Relaxed surfaces of ThY3N4 (Pm-3m)

Miller indices refer to the conventional cell with roughly a = 5.0 Å. A slab's termination, or an adsorbate's site, needn't be the most stable one. Unless it was free, the lattice is the bulk crystal's, which may come from another functional.

A (100) slab (12 N, 3 Th and 9 Y atoms), relaxed in r2SCAN with the first 8 atoms held:
24
Lattice="4.9776 0 0 0 4.9776 0 0 0 28.0639" pbc="T T F"
Th 0 0 12.788
N 2.489 0 12.788
N 0 2.489 12.788
Y 2.489 2.489 12.788
N 0 0 15.276
Y 2.489 0 15.276
Y 0 2.489 15.276
N 2.489 2.489 15.276
Th 0 0 7.793
N 2.489 0 7.936
N 0 2.489 7.936
Y 2.489 2.489 8.018
N 0 0 10.145
Y 2.489 0 10.331
Y 0 2.489 10.331
N 2.489 2.489 10.279
Th 0 0 17.757
N 2.489 0 17.844
N 0 2.489 17.844
Y 2.489 2.489 17.766
N 0 0 20.146
Y 2.489 0 20.202
Y 0 2.489 20.202
N 2.489 2.489 20.16
